Relaxed structures: I4/m Ti4O5(100) on I41/amd HfSiO4(100)

3 cells of Ti4O5(100) on 2 of HfSiO4(100), with [010] along [010]; the film is strained by −0.5% and −4.1% in the plane and +3.2% along its normal. The learned potential PET-MAD placed the film on the substrate, for up to three pairs of terminations. DFT then relaxed up to 6 Å on each side of the interface, with the rest of the substrate held and the rest of the film rigid, and the same atoms of each slab alone.

The strained slab of I4/m Ti4O5(100) alone (60 O and 48 Ti atoms), relaxed in r2SCAN+rVV10:
108
Lattice="0 6.557 0 -11.925 0 0 0 0 25.92" pbc="T T F"
O -11.261 4.978 6.493
O -7.287 4.978 6.493
O -3.311 4.978 6.493
O -9.273 0.376 6.831
O -5.298 0.376 6.83
O -1.323 0.376 6.83
Ti -11.259 0.239 7.083
Ti -7.283 0.239 7.083
Ti -3.309 0.239 7.083
O -11.265 2.26 7.381
O -7.29 2.26 7.381
O -3.315 2.26 7.38
Ti -9.278 2.115 7.838
Ti -5.303 2.115 7.838
Ti -1.329 2.115 7.838
Ti -11.263 4.116 8.028
Ti -7.288 4.116 8.028
Ti -3.313 4.116 8.028
O -9.276 4.188 8.467
O -5.301 4.188 8.467
O -1.326 4.188 8.467
Ti -9.278 6.388 8.882
Ti -5.303 6.388 8.881
Ti -1.328 6.388 8.881
O -11.265 6.038 8.974
O -7.29 6.038 8.975
O -3.315 6.038 8.974
O -9.276 1.637 9.725
O -5.301 1.636 9.725
O -1.326 1.636 9.725
O -11.264 3.598 10.21
O -7.289 3.598 10.21
O -3.314 3.599 10.21
Ti -9.277 3.526 10.5
Ti -5.302 3.525 10.5
Ti -1.327 3.525 10.5
O -9.276 5.622 10.896
O -5.301 5.622 10.896
O -1.326 5.622 10.896
Ti -11.263 5.434 11.18
Ti -7.288 5.434 11.18
Ti -3.313 5.434 11.18
Ti -9.277 1.073 11.626
Ti -5.303 1.074 11.626
Ti -1.327 1.074 11.626
O -11.265 0.957 11.868
O -7.29 0.957 11.868
O -3.316 0.957 11.868
Ti -11.26 3.095 12.259
Ti -7.285 3.095 12.259
Ti -3.31 3.095 12.259
O -9.273 2.957 12.556
O -5.298 2.957 12.556
O -1.323 2.957 12.556
O -11.265 4.956 13.086
O -7.29 4.956 13.086
O -3.316 4.956 13.086
O -9.282 0.406 13.629
O -5.307 0.406 13.629
O -1.332 0.406 13.629
Ti -11.27 0.255 13.92
Ti -7.295 0.255 13.92
Ti -3.32 0.255 13.92
O -11.262 2.392 14.334
O -7.287 2.392 14.334
O -3.312 2.392 14.334
Ti -9.274 2.256 14.594
Ti -5.299 2.256 14.594
Ti -1.324 2.256 14.594
Ti -11.265 4.444 14.994
Ti -7.29 4.444 14.994
Ti -3.315 4.444 14.994
O -9.277 4.315 15.248
O -5.302 4.315 15.248
O -1.327 4.315 15.248
Ti -9.272 6.431 15.674
Ti -5.297 6.431 15.674
Ti -1.322 6.431 15.674
O -11.26 6.292 15.939
O -7.285 6.292 15.939
O -3.31 6.292 15.939
O -9.278 1.756 16.494
O -5.303 1.756 16.494
O -1.328 1.756 16.494
O -11.264 3.789 17.065
O -7.289 3.789 17.065
O -3.314 3.789 17.065
Ti -9.277 3.652 17.341
Ti -5.302 3.652 17.341
Ti -1.327 3.652 17.341
O -9.277 5.775 17.799
O -5.302 5.775 17.799
O -1.327 5.775 17.799
Ti -11.265 5.722 17.961
Ti -7.29 5.722 17.961
Ti -3.315 5.722 17.961
Ti -9.278 1.274 18.346
Ti -5.303 1.274 18.346
Ti -1.328 1.274 18.346
O -11.265 1.037 18.766
O -7.29 1.037 18.766
O -3.315 1.037 18.766
Ti -11.268 3.137 19.013
Ti -7.293 3.137 19.013
Ti -3.318 3.137 19.013
O -9.278 3.001 19.407
O -5.303 3.001 19.407
O -1.328 3.001 19.407
